Relaxed structures from a DFT study of an adlayer of atomic Ir on Ir(211)

They can include metastable forms and reference structures, such as a clean host or a free molecule. Learned potentials proposed many of the starting structures, and made any amorphous part.

A slab (Ir86), relaxed in rev-vdW-DF2 with the first 36 atoms held:
86
Lattice="10.5678 0 0 -2.1136 10.3543 0 0 0 25" pbc="T T F"
Ir 9.511 0.863 6
Ir 7.397 2.589 6
Ir 5.284 4.314 6
Ir 3.17 6.04 6
Ir 1.057 7.766 6
Ir -1.057 9.492 6
Ir 3.523 0 6.788
Ir 1.409 1.726 6.788
Ir -0.705 3.451 6.788
Ir 7.75 5.177 6.788
Ir 5.636 6.903 6.788
Ir 3.523 8.629 6.788
Ir 5.988 0.863 7.575
Ir 3.875 2.589 7.575
Ir 1.761 4.314 7.575
Ir -0.352 6.04 7.575
Ir 8.102 7.766 7.575
Ir 5.988 9.492 7.575
Ir 0 0 8.363
Ir 8.454 1.726 8.363
Ir 6.341 3.451 8.363
Ir 4.227 5.177 8.363
Ir 2.114 6.903 8.363
Ir 0 8.629 8.363
Ir 2.466 0.863 9.151
Ir 0.352 2.589 9.151
Ir 8.806 4.314 9.151
Ir 6.693 6.04 9.151
Ir 4.579 7.766 9.151
Ir 2.466 9.492 9.151
Ir 7.045 0 9.938
Ir 4.932 1.726 9.938
Ir 2.818 3.451 9.938
Ir 0.705 5.177 9.938
Ir -1.409 6.903 9.938
Ir 7.045 8.629 9.938
Ir 9.505 0.858 10.714
Ir 7.397 2.582 10.715
Ir 5.278 4.313 10.715
Ir 3.167 6.033 10.714
Ir 1.054 7.755 10.709
Ir -1.067 9.487 10.709
Ir 1.406 1.724 11.486
Ir 9.86 3.452 11.491
Ir 7.746 5.173 11.499
Ir 5.637 6.9 11.491
Ir 3.521 8.626 11.486
Ir 1.403 10.347 11.49
Ir 5.983 0.854 12.3
Ir 3.867 2.581 12.3
Ir 1.756 4.309 12.302
Ir -0.352 6.043 12.297
Ir 8.105 7.767 12.297
Ir 5.984 9.485 12.302
Ir 8.44 1.716 13.077
Ir 6.331 3.44 13.075
Ir 4.22 5.161 13.077
Ir 2.101 6.893 13.062
Ir -0.01 8.616 13.053
Ir 8.447 10.34 13.061
Ir 2.456 0.855 13.812
Ir 0.354 2.596 13.838
Ir 8.809 4.331 13.834
Ir 6.709 6.046 13.834
Ir 4.586 7.769 13.838
Ir 2.46 9.48 13.812
Ir 4.939 1.735 14.611
Ir 2.787 3.492 14.681
Ir 0.705 5.179 14.7
Ir -1.402 6.911 14.712
Ir 7.046 8.629 14.7
Ir 4.978 10.332 14.681
Ir 9.54 0.853 15.39
Ir 3.154 6.066 15.39
Ir 1.061 7.766 15.373
Ir -1.058 9.496 15.373
Ir 7.401 2.552 15.485
Ir 5.247 4.31 15.486
Ir 1.41 1.714 16.115
Ir 9.811 3.381 16.081
Ir 7.683 5.096 16.077
Ir 5.577 6.838 16.08
Ir 3.511 8.627 16.115
Ir 1.367 10.303 16.127
Ir 5.856 0.79 16.836
Ir 3.83 2.445 16.836

A slab (Ir86), relaxed in rev-vdW-DF2 with the first 36 atoms held:
86
Lattice="10.5678 0 0 -2.1136 10.3543 0 0 0 25" pbc="T T F"
Ir 9.511 0.863 6
Ir 7.397 2.589 6
Ir 5.284 4.314 6
Ir 3.17 6.04 6
Ir 1.057 7.766 6
Ir -1.057 9.492 6
Ir 3.523 0 6.788
Ir 1.409 1.726 6.788
Ir -0.705 3.451 6.788
Ir 7.75 5.177 6.788
Ir 5.636 6.903 6.788
Ir 3.523 8.629 6.788
Ir 5.988 0.863 7.575
Ir 3.875 2.589 7.575
Ir 1.761 4.314 7.575
Ir -0.352 6.04 7.575
Ir 8.102 7.766 7.575
Ir 5.988 9.492 7.575
Ir 0 0 8.363
Ir 8.454 1.726 8.363
Ir 6.341 3.451 8.363
Ir 4.227 5.177 8.363
Ir 2.114 6.903 8.363
Ir 0 8.629 8.363
Ir 2.466 0.863 9.151
Ir 0.352 2.589 9.151
Ir 8.806 4.314 9.151
Ir 6.693 6.04 9.151
Ir 4.579 7.766 9.151
Ir 2.466 9.492 9.151
Ir 7.045 0 9.938
Ir 4.932 1.726 9.938
Ir 2.818 3.451 9.938
Ir 0.705 5.177 9.938
Ir -1.409 6.903 9.938
Ir 7.045 8.629 9.938
Ir 9.501 0.86 10.711
Ir 7.397 2.578 10.711
Ir 5.282 4.311 10.711
Ir 3.16 6.037 10.711
Ir 1.056 7.755 10.711
Ir -1.059 9.488 10.711
Ir 1.408 1.719 11.496
Ir -0.705 3.45 11.486
Ir 7.743 5.175 11.496
Ir 5.635 6.896 11.496
Ir 3.522 8.627 11.486
Ir 1.403 10.352 11.496
Ir 5.977 0.861 12.303
Ir 3.872 2.584 12.292
Ir 1.762 4.303 12.303
Ir -0.363 6.038 12.303
Ir 8.098 7.761 12.293
Ir 5.989 9.48 12.303
Ir 8.443 1.712 13.071
Ir 6.328 3.438 13.06
Ir 4.217 5.161 13.06
Ir 2.103 6.889 13.071
Ir -0.013 8.615 13.06
Ir 8.444 10.339 13.06
Ir 2.457 0.851 13.817
Ir 0.362 2.592 13.837
Ir 8.808 4.325 13.837
Ir 6.684 6.028 13.817
Ir 4.589 7.769 13.837
Ir 2.467 9.501 13.837
Ir 4.997 1.714 14.706
Ir 2.794 3.512 14.706
Ir 0.702 5.174 14.658
Ir -1.344 6.891 14.707
Ir 7.021 8.689 14.707
Ir 4.929 10.351 14.658
Ir 9.526 0.884 15.392
Ir 7.415 2.607 15.392
Ir 5.262 4.287 15.444
Ir 3.185 6.061 15.392
Ir 1.075 7.784 15.392
Ir -1.079 9.464 15.443
Ir 1.381 1.714 16.116
Ir 9.819 3.396 16.09
Ir 7.744 5.147 16.116
Ir 5.608 6.891 16.116
Ir 3.477 8.573 16.089
Ir 1.404 10.324 16.116
Ir 3.757 2.445 16.816
Ir 7.986 7.623 16.817

A slab (Ir86), relaxed in rev-vdW-DF2 with the first 36 atoms held:
86
Lattice="10.5678 0 0 -2.1136 10.3543 0 0 0 25" pbc="T T F"
Ir 9.511 0.863 6
Ir 7.397 2.589 6
Ir 5.284 4.314 6
Ir 3.17 6.04 6
Ir 1.057 7.766 6
Ir -1.057 9.492 6
Ir 3.523 0 6.788
Ir 1.409 1.726 6.788
Ir -0.705 3.451 6.788
Ir 7.75 5.177 6.788
Ir 5.636 6.903 6.788
Ir 3.523 8.629 6.788
Ir 5.988 0.863 7.575
Ir 3.875 2.589 7.575
Ir 1.761 4.314 7.575
Ir -0.352 6.04 7.575
Ir 8.102 7.766 7.575
Ir 5.988 9.492 7.575
Ir 0 0 8.363
Ir 8.454 1.726 8.363
Ir 6.341 3.451 8.363
Ir 4.227 5.177 8.363
Ir 2.114 6.903 8.363
Ir 0 8.629 8.363
Ir 2.466 0.863 9.151
Ir 0.352 2.589 9.151
Ir 8.806 4.314 9.151
Ir 6.693 6.04 9.151
Ir 4.579 7.766 9.151
Ir 2.466 9.492 9.151
Ir 7.045 0 9.938
Ir 4.932 1.726 9.938
Ir 2.818 3.451 9.938
Ir 0.705 5.177 9.938
Ir -1.409 6.903 9.938
Ir 7.045 8.629 9.938
Ir 9.504 0.858 10.717
Ir 7.392 2.582 10.707
Ir 5.28 4.307 10.717
Ir 3.165 6.039 10.71
Ir 1.052 7.76 10.72
Ir -1.057 9.486 10.71
Ir 1.407 1.719 11.494
Ir -0.705 3.447 11.488
Ir 7.745 5.176 11.488
Ir 5.63 6.9 11.494
Ir 3.522 8.626 11.493
Ir 1.406 10.353 11.493
Ir 5.987 0.86 12.297
Ir 3.871 2.588 12.303
Ir 1.758 4.306 12.294
Ir -0.36 6.03 12.309
Ir 8.095 7.761 12.294
Ir 5.988 9.488 12.303
Ir 8.445 1.718 13.064
Ir 6.334 3.441 13.064
Ir 4.214 5.165 13.067
Ir 2.105 6.885 13.074
Ir -0.016 8.617 13.074
Ir 8.445 10.339 13.066
Ir 2.47 0.862 13.837
Ir 0.36 2.583 13.81
Ir 8.805 4.312 13.838
Ir 6.686 6.047 13.81
Ir 4.578 7.769 13.838
Ir 2.48 9.509 13.837
Ir 7.046 0.011 14.688
Ir 4.942 1.729 14.687
Ir 2.872 3.443 14.697
Ir 0.684 5.214 14.676
Ir -1.37 6.891 14.675
Ir 7.028 8.679 14.696
Ir 9.503 0.89 15.385
Ir 7.407 2.6 15.389
Ir 5.313 4.312 15.385
Ir 1.071 7.782 15.398
Ir 3.166 6.009 15.479
Ir -1.087 9.481 15.48
Ir 1.39 1.694 16.109
Ir 9.844 3.434 16.113
Ir 7.736 5.154 16.113
Ir 5.609 6.877 16.109
Ir 3.467 8.565 16.086
Ir 1.358 10.287 16.086
Ir 1.655 4.186 16.809
Ir 7.998 7.636 16.809

A slab (Ir86), relaxed in rev-vdW-DF2 with the first 36 atoms held:
86
Lattice="10.5678 0 0 -2.1136 10.3543 0 0 0 25" pbc="T T F"
Ir 9.511 0.863 6
Ir 7.397 2.589 6
Ir 5.284 4.314 6
Ir 3.17 6.04 6
Ir 1.057 7.766 6
Ir -1.057 9.492 6
Ir 3.523 0 6.788
Ir 1.409 1.726 6.788
Ir -0.705 3.451 6.788
Ir 7.75 5.177 6.788
Ir 5.636 6.903 6.788
Ir 3.523 8.629 6.788
Ir 5.988 0.863 7.575
Ir 3.875 2.589 7.575
Ir 1.761 4.314 7.575
Ir -0.352 6.04 7.575
Ir 8.102 7.766 7.575
Ir 5.988 9.492 7.575
Ir 0 0 8.363
Ir 8.454 1.726 8.363
Ir 6.341 3.451 8.363
Ir 4.227 5.177 8.363
Ir 2.114 6.903 8.363
Ir 0 8.629 8.363
Ir 2.466 0.863 9.151
Ir 0.352 2.589 9.151
Ir 8.806 4.314 9.151
Ir 6.693 6.04 9.151
Ir 4.579 7.766 9.151
Ir 2.466 9.492 9.151
Ir 7.045 0 9.938
Ir 4.932 1.726 9.938
Ir 2.818 3.451 9.938
Ir 0.705 5.177 9.938
Ir -1.409 6.903 9.938
Ir 7.045 8.629 9.938
Ir 9.503 0.852 10.717
Ir 7.392 2.581 10.702
Ir 5.274 4.309 10.707
Ir 3.167 6.034 10.716
Ir 1.054 7.763 10.72
Ir -1.06 9.49 10.716
Ir 1.406 1.722 11.492
Ir 9.862 3.444 11.486
Ir 7.735 5.165 11.484
Ir 5.63 6.899 11.492
Ir 3.521 8.623 11.501
Ir 1.405 10.352 11.508
Ir 5.986 0.853 12.293
Ir 3.865 2.583 12.293
Ir 1.76 4.305 12.281
Ir -0.361 6.035 12.301
Ir 8.098 7.759 12.289
Ir 5.99 9.49 12.289
Ir 8.443 1.711 13.056
Ir 6.332 3.437 13.055
Ir 4.211 5.165 13.079
Ir 2.115 6.898 13.08
Ir 0.006 8.642 13.105
Ir 8.449 10.346 13.079
Ir 0.349 2.59 13.808
Ir 8.787 4.301 13.802
Ir 6.687 6.029 13.806
Ir 4.595 7.77 13.839
Ir 2.491 0.842 13.913
Ir 2.444 9.516 13.901
Ir 4.948 1.747 14.62
Ir 0.724 5.176 14.598
Ir -1.404 6.927 14.607
Ir 2.856 3.412 14.694
Ir 7.022 8.662 14.706
Ir 4.908 10.351 14.695
Ir 9.477 0.879 15.374
Ir 7.394 2.588 15.374
Ir 5.31 4.303 15.382
Ir 1.063 7.745 15.421
Ir -1.091 9.505 15.435
Ir 3.196 5.981 15.495
Ir 1.297 1.755 16.092
Ir 9.822 3.428 16.137
Ir 7.733 5.142 16.12
Ir 5.644 6.87 16.117
Ir 3.505 8.503 16.062
Ir 1.609 4.299 16.853
Ir -0.431 5.964 16.852
Ir 8.126 7.626 16.858

A slab (Ir88), relaxed in rev-vdW-DF2 with the first 36 atoms held:
88
Lattice="10.5678 0 0 -2.1136 10.3543 0 0 0 25" pbc="T T F"
Ir 9.511 0.863 6
Ir 7.397 2.589 6
Ir 5.284 4.314 6
Ir 3.17 6.04 6
Ir 1.057 7.766 6
Ir -1.057 9.492 6
Ir 3.523 0 6.788
Ir 1.409 1.726 6.788
Ir -0.705 3.451 6.788
Ir 7.75 5.177 6.788
Ir 5.636 6.903 6.788
Ir 3.523 8.629 6.788
Ir 5.988 0.863 7.575
Ir 3.875 2.589 7.575
Ir 1.761 4.314 7.575
Ir -0.352 6.04 7.575
Ir 8.102 7.766 7.575
Ir 5.988 9.492 7.575
Ir 0 0 8.363
Ir 8.454 1.726 8.363
Ir 6.341 3.451 8.363
Ir 4.227 5.177 8.363
Ir 2.114 6.903 8.363
Ir 0 8.629 8.363
Ir 2.466 0.863 9.151
Ir 0.352 2.589 9.151
Ir 8.806 4.314 9.151
Ir 6.693 6.04 9.151
Ir 4.579 7.766 9.151
Ir 2.466 9.492 9.151
Ir 7.045 0 9.938
Ir 4.932 1.726 9.938
Ir 2.818 3.451 9.938
Ir 0.705 5.177 9.938
Ir -1.409 6.903 9.938
Ir 7.045 8.629 9.938
Ir 9.504 0.86 10.72
Ir 7.397 2.581 10.72
Ir 5.281 4.309 10.718
Ir 3.162 6.034 10.716
Ir 1.052 7.756 10.716
Ir -1.061 9.487 10.718
Ir 3.518 -0.001 11.489
Ir 1.408 1.722 11.495
Ir -0.705 3.451 11.497
Ir 7.747 5.176 11.495
Ir 5.637 6.898 11.489
Ir 3.522 8.627 11.48
Ir 5.982 0.86 12.299
Ir 3.876 2.591 12.294
Ir 1.768 4.316 12.299
Ir -0.352 6.047 12.299
Ir 8.105 7.767 12.294
Ir 5.987 9.484 12.299
Ir 8.456 1.727 13.099
Ir 6.338 3.448 13.088
Ir 4.223 5.165 13.081
Ir 2.107 6.894 13.076
Ir -0.01 8.621 13.081
Ir 8.452 10.35 13.088
Ir 2.456 0.854 13.824
Ir 0.365 2.593 13.844
Ir 8.809 4.327 13.844
Ir 6.687 6.028 13.824
Ir 4.572 7.752 13.815
Ir 2.454 9.481 13.815
Ir 7.061 0.018 14.607
Ir 4.95 1.736 14.624
Ir 7.052 8.648 14.624
Ir 2.801 3.49 14.705
Ir 0.707 5.18 14.685
Ir -1.367 6.893 14.705
Ir 3.171 6.064 15.395
Ir 1.081 7.77 15.395
Ir 9.528 0.864 15.504
Ir 7.396 2.605 15.504
Ir 5.259 4.322 15.478
Ir -1.043 9.468 15.478
Ir 1.408 1.71 16.122
Ir 9.822 3.399 16.09
Ir 7.735 5.172 16.122
Ir 5.608 6.897 16.14
Ir 3.512 8.614 16.138
Ir 1.409 10.325 16.14
Ir 5.939 0.765 16.868
Ir 3.863 2.457 16.854
Ir 7.977 7.727 16.854
Ir 5.903 9.423 16.868

A slab (Ir88), relaxed in rev-vdW-DF2 with the first 36 atoms held:
88
Lattice="10.5678 0 0 -2.1136 10.3543 0 0 0 25" pbc="T T F"
Ir 9.511 0.863 6
Ir 7.397 2.589 6
Ir 5.284 4.314 6
Ir 3.17 6.04 6
Ir 1.057 7.766 6
Ir -1.057 9.492 6
Ir 3.523 0 6.788
Ir 1.409 1.726 6.788
Ir -0.705 3.451 6.788
Ir 7.75 5.177 6.788
Ir 5.636 6.903 6.788
Ir 3.523 8.629 6.788
Ir 5.988 0.863 7.575
Ir 3.875 2.589 7.575
Ir 1.761 4.314 7.575
Ir -0.352 6.04 7.575
Ir 8.102 7.766 7.575
Ir 5.988 9.492 7.575
Ir 0 0 8.363
Ir 8.454 1.726 8.363
Ir 6.341 3.451 8.363
Ir 4.227 5.177 8.363
Ir 2.114 6.903 8.363
Ir 0 8.629 8.363
Ir 2.466 0.863 9.151
Ir 0.352 2.589 9.151
Ir 8.806 4.314 9.151
Ir 6.693 6.04 9.151
Ir 4.579 7.766 9.151
Ir 2.466 9.492 9.151
Ir 7.045 0 9.938
Ir 4.932 1.726 9.938
Ir 2.818 3.451 9.938
Ir 0.705 5.177 9.938
Ir -1.409 6.903 9.938
Ir 7.045 8.629 9.938
Ir 9.501 0.857 10.723
Ir 7.396 2.582 10.716
Ir 5.28 4.309 10.721
Ir 3.164 6.038 10.716
Ir 1.053 7.754 10.723
Ir -1.061 9.487 10.713
Ir 1.405 1.721 11.488
Ir 9.862 3.451 11.486
Ir 7.747 5.173 11.497
Ir 5.633 6.9 11.497
Ir 3.523 8.627 11.486
Ir 1.405 10.35 11.488
Ir 5.985 0.86 12.291
Ir 3.874 2.587 12.304
Ir 1.759 4.31 12.291
Ir -0.353 6.04 12.305
Ir 8.104 7.767 12.291
Ir 5.989 9.49 12.305
Ir 8.441 1.721 13.095
Ir 6.342 3.449 13.088
Ir 4.225 5.178 13.088
Ir 2.112 6.889 13.095
Ir -0.012 8.619 13.079
Ir 8.448 10.341 13.079
Ir 2.451 0.844 13.814
Ir 0.349 2.582 13.815
Ir 8.81 4.31 13.849
Ir 6.694 6.041 13.814
Ir 4.575 7.768 13.849
Ir 2.46 9.487 13.815
Ir 4.957 1.739 14.614
Ir 2.826 3.478 14.614
Ir 0.695 5.202 14.679
Ir -1.357 6.887 14.694
Ir 7.019 8.676 14.694
Ir 4.959 10.35 14.679
Ir 9.53 0.888 15.407
Ir 1.078 7.789 15.407
Ir 7.417 2.582 15.52
Ir 5.286 4.316 15.473
Ir 3.16 6.057 15.52
Ir -1.076 9.468 15.483
Ir 1.394 1.692 16.133
Ir -0.693 3.434 16.123
Ir 7.728 5.149 16.116
Ir 5.613 6.875 16.116
Ir 3.503 8.636 16.123
Ir 1.379 10.332 16.133
Ir 8.003 7.644 16.805
Ir 5.855 0.844 16.858
Ir 3.799 2.495 16.858
Ir 1.77 4.179 16.858

A slab (Ir88), relaxed in rev-vdW-DF2 with the first 36 atoms held:
88
Lattice="10.5678 0 0 -2.1136 10.3543 0 0 0 25" pbc="T T F"
Ir 9.511 0.863 6
Ir 7.397 2.589 6
Ir 5.284 4.314 6
Ir 3.17 6.04 6
Ir 1.057 7.766 6
Ir -1.057 9.492 6
Ir 3.523 0 6.788
Ir 1.409 1.726 6.788
Ir -0.705 3.451 6.788
Ir 7.75 5.177 6.788
Ir 5.636 6.903 6.788
Ir 3.523 8.629 6.788
Ir 5.988 0.863 7.575
Ir 3.875 2.589 7.575
Ir 1.761 4.314 7.575
Ir -0.352 6.04 7.575
Ir 8.102 7.766 7.575
Ir 5.988 9.492 7.575
Ir 0 0 8.363
Ir 8.454 1.726 8.363
Ir 6.341 3.451 8.363
Ir 4.227 5.177 8.363
Ir 2.114 6.903 8.363
Ir 0 8.629 8.363
Ir 2.466 0.863 9.151
Ir 0.352 2.589 9.151
Ir 8.806 4.314 9.151
Ir 6.693 6.04 9.151
Ir 4.579 7.766 9.151
Ir 2.466 9.492 9.151
Ir 7.045 0 9.938
Ir 4.932 1.726 9.938
Ir 2.818 3.451 9.938
Ir 0.705 5.177 9.938
Ir -1.409 6.903 9.938
Ir 7.045 8.629 9.938
Ir 9.5 0.862 10.716
Ir 7.391 2.58 10.721
Ir 5.285 4.303 10.716
Ir 3.159 6.039 10.716
Ir 1.05 7.757 10.721
Ir -1.056 9.48 10.716
Ir 3.521 0.001 11.487
Ir 1.402 1.717 11.497
Ir -0.703 3.45 11.487
Ir 7.748 5.178 11.487
Ir 5.629 6.894 11.497
Ir 3.524 8.627 11.487
Ir 5.984 0.857 12.304
Ir 3.874 2.591 12.295
Ir 1.764 4.314 12.295
Ir -0.356 6.035 12.304
Ir 8.102 7.768 12.296
Ir 5.991 9.491 12.296
Ir 8.451 1.714 13.091
Ir 6.33 3.445 13.091
Ir 4.223 5.171 13.079
Ir 2.11 6.891 13.091
Ir -0.01 8.622 13.091
Ir 8.45 10.349 13.079
Ir 2.455 0.854 13.816
Ir 0.346 2.576 13.815
Ir 8.806 4.313 13.844
Ir 6.682 6.031 13.816
Ir 4.573 7.753 13.816
Ir 2.465 9.49 13.844
Ir 2.836 3.473 14.62
Ir 7.063 8.65 14.621
Ir 7.019 0.038 14.675
Ir 4.975 1.708 14.675
Ir 0.679 5.215 14.675
Ir -1.366 6.885 14.675
Ir 7.426 2.623 15.428
Ir 1.085 7.8 15.427
Ir 9.489 0.871 15.486
Ir 5.297 4.294 15.485
Ir 3.148 6.048 15.485
Ir -1.044 9.471 15.485
Ir 1.371 1.68 16.13
Ir 9.864 3.439 16.123
Ir 7.739 5.175 16.124
Ir 5.599 6.857 16.131
Ir 3.523 8.618 16.124
Ir 1.398 10.352 16.123
Ir 3.752 2.515 16.836
Ir 1.715 4.179 16.836
Ir 7.98 7.693 16.836
Ir 5.942 9.356 16.836

A slab (Ir90), relaxed in rev-vdW-DF2 with the first 36 atoms held:
90
Lattice="10.5678 0 0 -2.1136 10.3543 0 0 0 25" pbc="T T F"
Ir 9.511 0.863 6
Ir 7.397 2.589 6
Ir 5.284 4.314 6
Ir 3.17 6.04 6
Ir 1.057 7.766 6
Ir -1.057 9.492 6
Ir 3.523 0 6.788
Ir 1.409 1.726 6.788
Ir -0.705 3.451 6.788
Ir 7.75 5.177 6.788
Ir 5.636 6.903 6.788
Ir 3.523 8.629 6.788
Ir 5.988 0.863 7.575
Ir 3.875 2.589 7.575
Ir 1.761 4.314 7.575
Ir -0.352 6.04 7.575
Ir 8.102 7.766 7.575
Ir 5.988 9.492 7.575
Ir 0 0 8.363
Ir 8.454 1.726 8.363
Ir 6.341 3.451 8.363
Ir 4.227 5.177 8.363
Ir 2.114 6.903 8.363
Ir 0 8.629 8.363
Ir 2.466 0.863 9.151
Ir 0.352 2.589 9.151
Ir 8.806 4.314 9.151
Ir 6.693 6.04 9.151
Ir 4.579 7.766 9.151
Ir 2.466 9.492 9.151
Ir 7.045 0 9.938
Ir 4.932 1.726 9.938
Ir 2.818 3.451 9.938
Ir 0.705 5.177 9.938
Ir -1.409 6.903 9.938
Ir 7.045 8.629 9.938
Ir 9.503 0.854 10.722
Ir 7.39 2.58 10.722
Ir 5.276 4.305 10.722
Ir 3.162 6.031 10.722
Ir 1.049 7.757 10.722
Ir -1.065 9.483 10.722
Ir 1.404 1.72 11.489
Ir 9.858 3.446 11.489
Ir 7.744 5.171 11.489
Ir 5.631 6.897 11.489
Ir 3.517 8.623 11.489
Ir 1.404 10.349 11.489
Ir 5.986 0.862 12.292
Ir 3.873 2.588 12.292
Ir 1.759 4.313 12.292
Ir -0.354 6.039 12.292
Ir 8.1 7.765 12.292
Ir 5.986 9.491 12.292
Ir 8.448 1.72 13.1
Ir 6.335 3.446 13.1
Ir 4.221 5.171 13.1
Ir 2.108 6.897 13.1
Ir -0.006 8.623 13.1
Ir 8.448 10.349 13.1
Ir 2.449 0.844 13.823
Ir 0.335 2.569 13.823
Ir 8.789 4.295 13.823
Ir 6.676 6.021 13.823
Ir 4.562 7.746 13.823
Ir 2.449 9.472 13.824
Ir 7.052 0.01 14.625
Ir 4.938 1.736 14.626
Ir 2.825 3.461 14.626
Ir 0.711 5.187 14.626
Ir -1.402 6.913 14.626
Ir 7.052 8.638 14.626
Ir 9.51 0.864 15.503
Ir 7.397 2.59 15.502
Ir 5.283 4.316 15.503
Ir 3.17 6.042 15.501
Ir 1.056 7.767 15.502
Ir -1.057 9.493 15.502
Ir 1.399 1.715 16.145
Ir 9.853 3.441 16.145
Ir 7.739 5.167 16.145
Ir 5.626 6.892 16.145
Ir 3.513 8.619 16.145
Ir 1.398 10.344 16.145
Ir 5.922 0.784 16.871
Ir 3.809 2.51 16.871
Ir 1.695 4.236 16.871
Ir -0.418 5.962 16.871
Ir 8.036 7.687 16.871
Ir 5.922 9.413 16.871

A slab (Ir90), relaxed in rev-vdW-DF2 with the first 36 atoms held:
90
Lattice="10.5678 0 0 -2.1136 10.3543 0 0 0 25" pbc="T T F"
Ir 9.511 0.863 6
Ir 7.397 2.589 6
Ir 5.284 4.314 6
Ir 3.17 6.04 6
Ir 1.057 7.766 6
Ir -1.057 9.492 6
Ir 3.523 0 6.788
Ir 1.409 1.726 6.788
Ir -0.705 3.451 6.788
Ir 7.75 5.177 6.788
Ir 5.636 6.903 6.788
Ir 3.523 8.629 6.788
Ir 5.988 0.863 7.575
Ir 3.875 2.589 7.575
Ir 1.761 4.314 7.575
Ir -0.352 6.04 7.575
Ir 8.102 7.766 7.575
Ir 5.988 9.492 7.575
Ir 0 0 8.363
Ir 8.454 1.726 8.363
Ir 6.341 3.451 8.363
Ir 4.227 5.177 8.363
Ir 2.114 6.903 8.363
Ir 0 8.629 8.363
Ir 2.466 0.863 9.151
Ir 0.352 2.589 9.151
Ir 8.806 4.314 9.151
Ir 6.693 6.04 9.151
Ir 4.579 7.766 9.151
Ir 2.466 9.492 9.151
Ir 7.045 0 9.938
Ir 4.932 1.726 9.938
Ir 2.818 3.451 9.938
Ir 0.705 5.177 9.938
Ir -1.409 6.903 9.938
Ir 7.045 8.629 9.938
Ir 9.509 0.861 10.73
Ir 7.396 2.586 10.73
Ir 5.282 4.312 10.729
Ir 3.168 6.038 10.73
Ir 1.055 7.764 10.73
Ir -1.059 9.489 10.73
Ir 1.407 1.724 11.495
Ir 9.861 3.449 11.495
Ir 7.748 5.175 11.495
Ir 5.634 6.901 11.495
Ir 3.521 8.627 11.495
Ir 1.407 10.353 11.495
Ir 5.99 0.864 12.28
Ir 3.876 2.59 12.28
Ir 1.763 4.316 12.28
Ir -0.35 6.042 12.28
Ir 8.104 7.768 12.28
Ir 5.99 9.494 12.28
Ir -0.001 -0.001 13.117
Ir 8.454 1.725 13.117
Ir 6.34 3.451 13.117
Ir 4.227 5.177 13.116
Ir 2.113 6.902 13.117
Ir -0.001 8.628 13.117
Ir 2.449 0.843 13.86
Ir 0.336 2.568 13.86
Ir 8.79 4.294 13.86
Ir 6.676 6.019 13.86
Ir 4.563 7.745 13.859
Ir 2.449 9.471 13.86
Ir 7.051 0.006 14.566
Ir 4.937 1.732 14.566
Ir 2.824 3.459 14.566
Ir 0.71 5.184 14.566
Ir -1.404 6.909 14.565
Ir 7.05 8.634 14.566
Ir 9.528 0.884 15.59
Ir 7.414 2.61 15.59
Ir 5.301 4.335 15.59
Ir 3.187 6.06 15.59
Ir 1.074 7.787 15.59
Ir -1.04 9.512 15.591
Ir 3.567 0.054 16.17
Ir 1.453 1.78 16.171
Ir -0.66 3.506 16.17
Ir 7.794 5.231 16.17
Ir 5.68 6.957 16.17
Ir 3.567 8.683 16.17
Ir 7.221 0.215 17.027
Ir 5.108 1.941 17.027
Ir 2.993 3.665 17.027
Ir 0.879 5.393 17.027
Ir -1.232 7.119 17.025
Ir 7.221 8.845 17.027

A slab (Ir91), relaxed in rev-vdW-DF2 with the first 36 atoms held:
91
Lattice="10.5678 0 0 -2.1136 10.3543 0 0 0 25" pbc="T T F"
Ir 9.511 0.863 6
Ir 7.397 2.589 6
Ir 5.284 4.314 6
Ir 3.17 6.04 6
Ir 1.057 7.766 6
Ir -1.057 9.492 6
Ir 3.523 0 6.788
Ir 1.409 1.726 6.788
Ir -0.705 3.451 6.788
Ir 7.75 5.177 6.788
Ir 5.636 6.903 6.788
Ir 3.523 8.629 6.788
Ir 5.988 0.863 7.575
Ir 3.875 2.589 7.575
Ir 1.761 4.314 7.575
Ir -0.352 6.04 7.575
Ir 8.102 7.766 7.575
Ir 5.988 9.492 7.575
Ir 0 0 8.363
Ir 8.454 1.726 8.363
Ir 6.341 3.451 8.363
Ir 4.227 5.177 8.363
Ir 2.114 6.903 8.363
Ir 0 8.629 8.363
Ir 2.466 0.863 9.151
Ir 0.352 2.589 9.151
Ir 8.806 4.314 9.151
Ir 6.693 6.04 9.151
Ir 4.579 7.766 9.151
Ir 2.466 9.492 9.151
Ir 7.045 0 9.938
Ir 4.932 1.726 9.938
Ir 2.818 3.451 9.938
Ir 0.705 5.177 9.938
Ir -1.409 6.903 9.938
Ir 7.045 8.629 9.938
Ir 9.507 0.856 10.722
Ir 7.392 2.583 10.722
Ir 5.279 4.308 10.722
Ir 3.164 6.034 10.722
Ir 1.047 7.758 10.725
Ir -1.062 9.48 10.725
Ir 1.404 1.72 11.498
Ir 9.863 3.444 11.487
Ir 7.748 5.175 11.496
Ir 5.629 6.901 11.486
Ir 3.518 8.622 11.498
Ir 1.404 10.348 11.493
Ir 5.989 0.868 12.289
Ir 3.879 2.59 12.289
Ir 1.772 4.31 12.277
Ir -0.35 6.035 12.3
Ir 8.097 7.766 12.3
Ir 5.982 9.501 12.277
Ir 8.452 1.722 13.098
Ir 6.338 3.447 13.1
Ir 4.225 5.174 13.098
Ir 2.111 6.898 13.097
Ir -0.001 8.627 13.111
Ir 8.451 10.351 13.097
Ir 2.454 0.848 13.832
Ir 0.339 2.582 13.821
Ir 8.788 4.306 13.847
Ir 6.689 6.02 13.847
Ir 4.577 7.751 13.821
Ir 2.454 9.477 13.832
Ir 7.056 0.019 14.624
Ir 4.941 1.736 14.628
Ir 2.836 3.465 14.624
Ir 0.71 5.195 14.632
Ir -1.395 6.919 14.631
Ir 7.062 8.637 14.632
Ir 9.519 0.873 15.495
Ir 7.403 2.59 15.502
Ir 5.285 4.32 15.502
Ir 3.179 6.05 15.494
Ir 1.058 7.756 15.507
Ir -1.067 9.491 15.506
Ir -0.691 3.418 16.144
Ir 5.601 6.909 16.145
Ir 1.409 1.72 16.151
Ir 7.704 5.12 16.194
Ir 3.517 8.627 16.151
Ir 1.403 10.347 16.153
Ir 5.933 0.787 16.872
Ir 3.812 2.519 16.873
Ir 1.716 4.242 16.869
Ir -0.295 5.959 16.941
Ir 8.011 7.805 16.941
Ir 5.926 9.433 16.869
Ir 8.37 5.936 18.475
